Relaxed structures from a DFT study of S at the asymmetric 52.2° grain boundary (3 -4 0)/(2 -11 10) (Σ75) in CsCl-type NiAl

They can include metastable forms and reference structures, such as a clean host or a free molecule. Learned potentials proposed many of the starting structures, and made any amorphous part.

A form of the boundary (Al155Ni155S8), relaxed in r2SCAN:
318
Lattice="8.5913 0 -0.0016 -2.8638 14.3188 0.0099 -3.3275 1.1614 31.3685" pbc="T T T"
Al 0 0 0
Al 2.872 0.005 0.002
Ni -1.424 12.317 0.145
Ni 1.441 12.298 0.143
Ni 4.29 12.295 0.167
Al 0.029 10.309 0.485
Al 2.863 10.302 0.472
Al 5.715 10.314 0.477
Ni -1.431 8.305 0.805
Ni 1.435 8.275 0.819
Ni 4.298 8.288 0.803
Al -0.002 6.293 1.178
Al 2.865 6.288 1.188
Al 5.72 6.303 1.179
Ni 1.439 4.292 1.531
Ni 4.287 4.298 1.515
Ni 7.138 4.295 1.466
Al -0.01 2.288 1.851
Al 2.873 2.303 1.874
Al 5.724 2.297 1.867
Ni 1.451 0.306 2.084
Ni 4.294 0.301 2.078
Ni 7.149 0.287 2.056
Al 0.017 12.602 2.174
Al 2.857 12.592 2.194
Al 5.737 12.607 2.185
Ni -1.421 10.6 2.411
Ni 1.465 10.573 2.496
Ni 4.269 10.588 2.472
Al -0.029 8.584 2.789
Al 2.863 8.574 2.757
Al 5.77 8.596 2.78
Ni -1.432 6.605 3.169
Ni 1.423 6.568 3.2
Ni 4.291 6.575 3.213
Al -0.077 4.557 3.43
Al 2.881 4.578 3.537
Al 5.741 4.578 3.456
Ni 1.426 2.586 3.91
Ni 4.331 2.61 4.001
Ni 7.136 2.567 3.981
Al 0.024 0.602 4.092
Al 2.866 0.595 4.142
Al 5.715 0.6 4.102
Ni -1.388 12.859 4.179
Ni 1.438 12.9 4.186
Ni 4.291 12.895 4.166
Al 0.027 10.887 4.396
Al 5.736 10.876 4.379
Ni 4.335 8.899 4.618
Al 2.823 10.831 4.607
Ni 1.381 8.831 4.664
Ni -1.349 8.875 4.918
Al 5.739 6.953 5.119
Al -0.034 6.875 5.242
Al 2.847 6.983 5.192
Ni 1.195 4.831 5.299
Ni -1.469 4.746 5.456
Ni 4.537 4.812 5.499
Al 2.817 2.925 5.935
Ni 7.204 0.805 6.101
Al 0.018 2.87 6.108
Al 2.9 13.135 6.128
Al -2.807 13.211 6.141
Ni 1.466 0.938 6.24
Al 5.728 2.722 6.214
Al -0.001 13.04 6.249
Ni 4.22 0.784 6.277
Ni -1.454 11.111 6.253
Ni 4.438 11.27 6.374
Ni 2.944 9.125 6.561
Al 5.45 9.182 6.727
Al 0.494 9.521 6.741
S 2.752 5.212 6.768
S 5.885 5.326 7.2
Ni -1.663 7.348 7.209
S 0.363 6.858 7.879
Al 2.624 10.97 7.992
Ni -1.374 9.612 8.165
Ni 0.214 11.554 8.2
Ni 4.103 13.013 8.218
Al -0.166 0.64 8.301
S 3.614 8.027 8.321
Al -2.237 11.937 8.309
Ni 5.989 1.287 8.371
Al 1.64 13.574 8.387
Ni -0.729 14.121 8.398
Al 3.609 1.875 8.487
Ni 1.277 2.557 8.623
Al -1.058 3.25 8.794
Ni 5.16 3.858 8.946
Al 2.686 4.545 9.043
Ni 0.323 5.218 9.382
Al -2.086 5.907 9.398
Al 1.805 7.267 9.618
Ni -0.692 7.814 9.664
Al 5.544 8.639 9.659
Al 0.619 9.932 9.905
Ni 3.036 9.385 9.987
Al 4.487 11.32 10.123
Ni 2.109 11.906 10.163
Ni -1.714 10.692 10.254
Al -0.263 12.652 10.303
Ni -2.661 13.318 10.285
Al 3.564 13.973 10.37
Al 1.694 0.975 10.527
Ni 1.201 14.658 10.48
Ni -0.678 1.581 10.604
Al 5.56 2.272 10.69
Ni 3.204 2.947 10.759
Al 0.795 3.543 10.958
Ni -1.589 4.251 11.047
Al 4.582 4.989 11.095
Ni 2.206 5.595 11.276
Al -0.187 6.282 11.478
Ni 5.994 7.005 11.495
Al 3.624 7.647 11.65
Ni 1.222 8.329 11.693
Al -1.179 8.973 11.84
Ni 5.008 9.661 11.899
Al 2.582 10.379 12.062
Ni 0.173 11.033 12.135
Al -2.212 11.745 12.256
Ni 3.998 12.393 12.274
Al 1.637 13.032 12.335
Ni -0.74 13.722 12.454
Al -3.111 14.353 12.509
Ni 5.967 0.694 12.577
Al 3.602 1.364 12.672
Ni 1.232 1.988 12.804
Al -1.149 2.654 12.865
Ni 5.075 3.338 12.9
Al 2.684 3.979 13.052
Ni 0.303 4.629 13.173
Al -2.103 5.327 13.273
Ni 4.1 5.978 13.333
Al 1.703 6.677 13.498
Ni -0.707 7.361 13.601
Al 5.492 8.034 13.714
Ni 3.091 8.726 13.805
Al 0.697 9.383 13.911
Ni -1.707 10.067 14.009
Al 4.499 10.742 14.093
Ni 2.089 11.425 14.19
Al -0.278 12.084 14.292
Ni -2.655 12.756 14.413
Al 3.558 13.407 14.45
Ni 1.187 14.069 14.533
Al -1.193 14.725 14.644
Ni -0.71 1.055 14.732
Al 5.512 1.733 14.771
Ni 3.133 2.38 14.889
Al 0.753 3.04 14.989
Ni -1.622 3.705 15.088
Al 4.581 4.38 15.151
Ni 2.193 5.038 15.275
Al -0.203 5.718 15.375
Ni -2.598 6.385 15.478
Al 3.598 7.068 15.562
Ni 1.197 7.75 15.684
Al -1.203 8.433 15.805
Ni 4.992 9.116 15.889
Al 2.597 9.783 15.993
Ni 0.201 10.463 16.092
Al -2.186 11.121 16.216
Ni 4.016 11.795 16.279
Al 1.641 12.461 16.378
Ni -0.738 13.121 16.478
Al -3.118 13.768 16.597
Ni 3.104 14.445 16.635
Al 3.587 0.776 16.724
Ni 1.207 1.431 16.834
Al -1.164 2.094 16.917
Ni 5.049 2.745 16.955
Al 2.672 3.416 17.075
Ni 0.306 4.075 17.177
Al -2.105 4.759 17.275
Ni 4.101 5.433 17.359
Al 1.697 6.117 17.456
Ni -0.697 6.775 17.562
Al -3.097 7.466 17.653
Ni 3.101 8.139 17.766
Al 0.691 8.824 17.869
Ni -1.706 9.522 18.034
Al 4.497 10.174 18.095
Ni 2.091 10.871 18.195
Al -0.29 11.521 18.315
Ni -2.681 12.163 18.467
Al 3.543 12.847 18.502
Ni 1.162 13.513 18.563
Al -1.208 14.136 18.695
Ni -3.573 14.806 18.79
Al 5.506 1.148 18.859
Ni 3.134 1.779 18.913
Al 0.757 2.469 19.032
Ni -1.604 3.108 19.093
Al 4.607 3.756 19.111
Ni 2.221 4.468 19.232
Al -0.188 5.121 19.305
Ni -2.614 5.839 19.468
Al 3.573 6.528 19.527
Ni 1.172 7.172 19.674
Al -1.23 7.853 19.717
Ni -3.6 8.495 19.872
Al 2.581 9.219 19.89
Ni 0.188 9.905 20.091
Al -2.188 10.511 20.272
Ni 3.983 11.25 20.321
Al 1.599 11.958 20.409
Ni -0.81 12.554 20.608
Al -3.166 13.229 20.678
Ni 3.072 13.92 20.763
Al 0.7 14.526 20.841
Ni 1.193 0.843 20.887
Al -1.17 1.528 20.997
Ni 5.055 2.183 21.082
Al 2.657 2.849 21.064
Ni 4.109 4.809 21.113
Ni 0.286 3.595 21.205
Al -2.093 4.181 21.244
Ni -0.642 6.116 21.38
Al 1.775 5.568 21.462
Al -3.15 6.862 21.708
Ni 3.087 7.686 21.703
Al 0.589 8.234 21.749
Al 4.48 9.594 21.97
Ni 2.071 10.283 21.985
Al -0.292 10.955 22.324
Ni -2.766 11.643 22.422
Al 3.452 12.25 22.573
Ni 1.117 12.944 22.744
Al -1.215 13.625 22.88
Ni 3.123 1.38 22.969
Al 0.754 1.926 22.98
S -1.22 7.474 23.047
Ni -3.595 14.214 22.996
Ni -1.709 2.487 23.15
Al 4.632 3.564 23.058
Al 2.56 14.86 23.066
Ni 2.18 3.946 23.167
Ni 3.768 5.889 23.202
Al -0.23 4.531 23.376
S 2.031 8.643 23.488
Ni 4.057 8.153 24.158
S -3.491 10.175 24.167
Al 1.9 5.98 24.627
Al -3.056 6.319 24.64
S -0.358 10.289 24.599
Ni -0.549 6.376 24.807
Ni -2.044 4.23 24.994
Al 2.396 2.461 25.118
Ni 3.848 4.39 25.114
Ni 0.928 14.563 25.127
Ni -1.826 14.717 25.09
Al 5.201 2.29 25.226
Al -0.506 2.366 25.24
Al -3.334 12.779 25.153
Al 2.377 12.63 25.26
Ni -4.81 14.695 25.267
Al -0.423 12.576 25.432
Ni -2.143 10.689 25.869
Ni 3.863 10.755 25.911
Al 2.428 8.626 26.126
Ni 1.199 10.67 26.068
Al -3.345 8.547 26.248
Al -0.453 8.518 26.175
Ni 3.743 6.625 26.449
Ni -1.941 6.601 26.749
Ni 1.014 6.67 26.703
Al -0.429 4.669 26.76
Al -3.341 4.624 26.988
Al 2.368 4.614 26.971
Ni -1.897 2.605 27.201
Ni 0.956 2.601 27.181
Ni 3.782 2.642 27.188
Al -0.472 14.905 27.225
Al -3.321 14.9 27.265
Al 2.37 14.899 27.275
Ni -4.742 12.933 27.386
Ni -1.937 12.891 27.366
Ni 0.969 12.914 27.457
Al -0.487 10.923 27.83
Al -3.347 10.923 27.911
Al 2.471 10.943 27.937
Ni -1.896 8.926 28.154
Ni 0.971 8.932 28.167
Ni 3.826 8.896 28.198
Al -3.376 6.904 28.587
Al -0.469 6.926 28.61
Al 2.424 6.917 28.578
Ni -1.874 4.913 28.895
Ni 0.929 4.928 28.871
Ni 3.815 4.9 28.956
Al -3.343 2.894 29.182
Al -0.463 2.908 29.173
Al 2.377 2.899 29.193
Ni -4.755 15.214 29.311
Ni -1.9 15.2 29.289
Ni 0.943 15.194 29.284
Al -3.33 13.203 29.5
Al -0.479 13.198 29.494
Al 2.404 13.213 29.516
Ni 0.955 11.209 29.837
Ni -4.744 11.206 29.902
Ni -1.893 11.203 29.852
Al -3.326 9.198 30.188
Al -0.471 9.212 30.18
Al 2.396 9.207 30.189
Ni 0.96 7.226 30.548
Ni -1.904 7.213 30.564
Ni 3.825 7.196 30.562
Al -3.321 5.187 30.891
Al -0.469 5.198 30.895
Al 2.365 5.192 30.882
Ni -1.896 3.206 31.2
Ni 0.953 3.203 31.224
Ni 3.818 3.184 31.222
Al 2.386 1.177 31.355

A form of the boundary (Al155Ni155S8), relaxed in r2SCAN:
318
Lattice="8.5913 0 -0.0087 -2.8638 14.3188 -0.0012 -3.436 1.0401 31.4031" pbc="T T T"
Al 0 0 0
Al 2.869 0.005 0.004
Al 2.827 14.305 -0.007
Ni -1.434 12.313 0.136
Ni 1.442 12.291 0.141
Ni 4.298 12.295 0.148
Al 0.011 10.309 0.439
Al 2.876 10.297 0.438
Al 5.715 10.305 0.439
Ni -1.43 8.298 0.779
Ni 1.432 8.294 0.775
Ni 4.3 8.271 0.796
Al 0.003 6.298 1.198
Al 2.844 6.289 1.198
Al 5.737 6.296 1.196
Ni 4.296 4.3 1.541
Ni 1.402 4.292 1.58
Ni 7.172 4.305 1.553
Al -0.018 2.295 1.885
Al 2.866 2.299 1.879
Al 5.732 2.302 1.871
Ni 7.15 0.283 2.049
Ni 1.438 0.299 2.078
Ni 4.301 0.3 2.067
Al 0.014 12.608 2.164
Al 2.864 12.589 2.183
Al 5.731 12.605 2.175
Ni -1.429 10.603 2.365
Ni 1.47 10.579 2.442
Ni 4.273 10.58 2.443
Al -0.023 8.586 2.747
Al 2.856 8.571 2.744
Al 5.775 8.592 2.75
Ni -1.406 6.593 3.209
Ni 1.393 6.563 3.232
Ni 4.292 6.587 3.172
Al 2.862 4.579 3.505
Al 5.729 4.593 3.507
Al -0.041 4.569 3.599
Ni 1.416 2.588 3.933
Ni 4.346 2.609 3.963
Ni 7.101 2.607 4.012
Al 0.005 0.602 4.099
Al 2.87 0.592 4.137
Al 5.718 0.602 4.106
Ni -1.399 12.874 4.187
Ni 1.449 12.902 4.181
Ni 4.287 12.888 4.165
Al 0.013 10.891 4.327
Al 5.736 10.879 4.353
Ni 1.371 8.842 4.618
Ni 4.354 8.904 4.595
Al 2.819 10.821 4.584
Ni -1.366 8.868 4.805
Al 5.704 6.941 5.1
Al 2.863 6.978 5.192
Al -0.025 6.876 5.305
Ni 1.492 4.938 5.424
Ni 4.271 4.879 5.407
Ni 7.011 4.82 5.544
Al 2.86 2.865 5.896
Al -0.002 2.871 5.996
Ni 7.179 0.811 6.124
Al 2.907 13.119 6.136
Ni 1.446 0.918 6.206
Al 5.697 2.77 6.231
Ni -1.445 11.062 6.225
Al 0.008 13.007 6.235
Al -2.806 13.194 6.168
Ni 4.244 0.765 6.283
Ni 4.446 11.245 6.356
Ni 2.998 9.103 6.548
Al 5.502 9.146 6.695
Al 0.605 9.747 6.655
S 5.472 5.266 7.202
Ni -1.799 7.039 7.27
S 1.321 4.657 7.546
S 0.211 7.694 7.768
Al 2.636 10.944 8.006
Ni -1.307 9.449 8.135
Ni 0.176 11.541 8.21
Ni 4.09 12.953 8.235
Al -0.204 0.601 8.319
S 3.509 7.912 8.301
Al -2.307 11.764 8.284
Ni 5.932 1.213 8.395
Al 1.602 13.518 8.397
Ni -0.792 14.052 8.367
Al 3.556 1.792 8.519
Ni 1.227 2.569 8.467
Al -1.193 3.134 8.837
Ni 5.046 3.786 8.961
Al 2.792 4.561 9.218
Ni 0.163 5.136 9.379
Al 6.387 5.803 9.406
Al 1.662 7.18 9.598
Al 5.461 8.574 9.636
Ni -0.826 7.703 9.739
Al 0.554 9.884 9.935
Ni 2.963 9.301 9.972
Ni -1.782 10.6 10.242
Al 4.419 11.25 10.152
Ni 2.042 11.843 10.18
Al -0.336 12.584 10.308
Ni -2.712 13.238 10.259
Al 3.507 13.901 10.392
Al 1.631 0.919 10.5
Ni 1.135 14.574 10.505
Ni -0.734 1.512 10.618
Al 5.488 2.185 10.728
Ni 3.138 2.858 10.814
Al 0.734 3.486 10.973
Ni -1.657 4.162 11.056
Al 4.544 4.908 11.188
Ni 2.119 5.543 11.309
Al -0.273 6.199 11.495
Ni 5.916 6.943 11.516
Al 3.542 7.57 11.645
Ni 1.146 8.249 11.699
Al -1.254 8.906 11.86
Ni 4.933 9.578 11.903
Al 2.516 10.295 12.065
Ni 0.108 10.958 12.149
Al -2.278 11.664 12.249
Ni 3.927 12.314 12.301
Al 1.568 12.954 12.356
Ni -0.811 13.648 12.451
Al -3.176 14.272 12.506
Ni 5.9 0.607 12.616
Al 3.535 1.281 12.701
Ni 1.167 1.914 12.798
Al -1.215 2.576 12.879
Ni 5.008 3.249 12.943
Al 2.615 3.909 13.085
Ni 0.233 4.558 13.193
Al -2.171 5.254 13.294
Ni 4.03 5.924 13.369
Al 1.63 6.607 13.52
Ni -0.776 7.289 13.622
Al 5.421 7.966 13.73
Ni 3.027 8.651 13.817
Al 0.633 9.306 13.92
Ni -1.771 9.997 14.02
Al 4.433 10.664 14.106
Ni 2.024 11.346 14.204
Al -0.344 12.011 14.299
Ni -2.72 12.678 14.409
Al 3.491 13.327 14.477
Ni 1.12 13.992 14.561
Al -1.261 14.651 14.647
Ni -0.777 0.979 14.732
Al 5.444 1.654 14.804
Ni 3.062 2.301 14.921
Al 0.684 2.966 15
Ni -1.694 3.633 15.095
Al 4.51 4.303 15.177
Ni 2.124 4.965 15.302
Al -0.272 5.643 15.395
Ni -2.669 6.31 15.492
Al 3.529 6.996 15.584
Ni 1.13 7.675 15.7
Al -1.27 8.354 15.816
Ni 4.929 9.04 15.908
Al 2.532 9.707 16.004
Ni 0.136 10.385 16.098
Al -2.251 11.047 16.222
Ni 3.953 11.717 16.305
Al 1.576 12.384 16.4
Ni -0.802 13.049 16.479
Al -3.185 13.696 16.596
Ni 3.036 14.371 16.668
Al 3.521 0.699 16.753
Ni 1.14 1.358 16.839
Al -1.231 2.022 16.923
Ni 4.98 2.671 16.991
Al 2.603 3.339 17.101
Ni 0.236 4.004 17.196
Al -2.174 4.686 17.294
Ni 4.031 5.353 17.379
Al 1.627 6.044 17.479
Ni -0.768 6.699 17.583
Al -3.162 7.384 17.67
Ni 3.036 8.061 17.778
Al 0.63 8.742 17.88
Ni -1.771 9.426 18.031
Al 4.431 10.096 18.106
Ni 2.026 10.791 18.207
Al -0.356 11.441 18.315
Ni -2.749 12.1 18.457
Al 3.474 12.774 18.521
Ni 1.093 13.436 18.602
Al -1.275 14.069 18.699
Ni -3.64 14.743 18.784
Al 5.435 1.077 18.894
Ni 3.071 1.702 18.949
Al 0.691 2.396 19.044
Ni -1.667 3.036 19.099
Al 4.537 3.686 19.15
Ni 2.151 4.392 19.251
Al -0.256 5.054 19.335
Ni -2.673 5.772 19.497
Al 3.513 6.444 19.54
Ni 1.113 7.101 19.701
Al -1.282 7.78 19.755
Ni -3.657 8.407 19.884
Al 2.532 9.151 19.905
Ni 0.14 9.807 20.09
Al -2.285 10.442 20.212
Ni 3.917 11.187 20.344
Al 1.525 11.864 20.427
Ni -0.878 12.492 20.585
Al -3.228 13.165 20.671
Ni 2.994 13.838 20.782
Ni 1.124 0.776 20.894
Al 0.629 14.431 20.9
Al -1.248 1.449 21.008
Ni 4.972 2.112 21.14
Al 2.596 2.766 21.092
Ni 0.217 3.507 21.22
Al -2.16 4.1 21.248
Ni 4.041 4.75 21.158
Ni -0.703 6.048 21.428
Al 1.706 5.466 21.465
Ni 3.086 7.647 21.661
Al -3.201 6.776 21.764
Al 0.598 8.17 21.801
Al -4.128 9.547 21.994
Ni 2.097 10.214 22.021
Al -0.532 10.789 22.182
Ni -2.786 11.564 22.439
Al 3.452 12.216 22.563
Ni 1.032 12.78 22.933
Al -1.296 13.557 22.881
Ni 3.052 1.298 23.033
Al 0.657 1.832 23.003
Ni -3.672 14.137 23.005
Al 4.567 3.586 23.116
S -1.25 7.437 23.099
Al 2.464 14.749 23.081
Ni -1.83 2.397 23.165
Ni 2.084 3.809 23.189
Ni 3.567 5.901 23.265
Al -0.376 4.405 23.394
S 2.049 7.656 23.632
S 0.938 10.693 23.853
Ni 4.059 8.311 24.13
S -3.212 10.083 24.197
Al 1.655 5.603 24.745
Al -3.242 6.203 24.705
Ni -0.738 6.246 24.852
Ni -2.187 4.105 25.044
Ni -1.985 14.585 25.116
Al 5.066 2.156 25.232
Al 2.252 2.343 25.165
Ni 3.704 4.288 25.175
Al -3.438 12.58 25.169
Ni 0.814 14.431 25.194
Al -0.648 2.231 25.264
Ni -4.92 14.539 25.276
Al 2.261 12.478 25.403
Al -0.601 12.485 25.503
Ni -4.751 10.53 25.856
Ni 0.768 10.411 25.975
Ni -2.012 10.471 25.993
Al 2.284 8.474 26.094
Al -0.603 8.372 26.208
Al -3.445 8.409 26.3
Ni 3.626 6.482 26.595
Al -0.559 4.529 26.816
Ni -2.094 6.446 26.805
Ni 0.888 6.508 26.781
Al -3.477 4.47 27.047
Al 2.247 4.459 27.072
Ni 0.811 2.448 27.219
Ni -2.028 2.462 27.235
Ni 3.658 2.475 27.213
Al -3.459 14.748 27.294
Al 2.255 14.748 27.3
Al -0.61 14.758 27.263
Ni -4.841 12.742 27.388
Ni -2.086 12.741 27.437
Ni 0.844 12.762 27.466
Al 2.3 10.78 27.801
Al -3.47 10.757 27.893
Al -0.602 10.771 27.895
Ni -2.032 8.763 28.228
Ni 0.867 8.787 28.168
Ni 3.665 8.757 28.191
Al -3.515 6.757 28.65
Al -0.597 6.779 28.656
Al 2.283 6.764 28.653
Ni 3.689 4.747 29.034
Ni -2.013 4.77 28.957
Ni 0.789 4.771 28.958
Al -3.472 2.745 29.225
Al 2.246 2.741 29.236
Al -0.604 2.76 29.217
Ni -2.042 15.05 29.332
Ni 0.822 15.051 29.322
Ni -4.89 15.067 29.351
Al -3.472 13.048 29.528
Al -0.606 13.051 29.521
Al 2.277 13.055 29.515
Ni -4.912 11.045 29.847
Ni 0.858 11.058 29.82
Ni -2.037 11.05 29.859
Al -3.477 9.054 30.204
Al -0.584 9.061 30.202
Al 2.257 9.052 30.202
Ni -2.04 7.079 30.604
Ni 0.828 7.056 30.625
Ni 3.69 7.052 30.621
Al -3.456 5.045 30.961
Al 2.248 5.041 30.961
Al -0.617 5.053 30.962
Ni 3.693 3.037 31.264
Ni -2.038 3.055 31.252
Ni 0.818 3.059 31.259
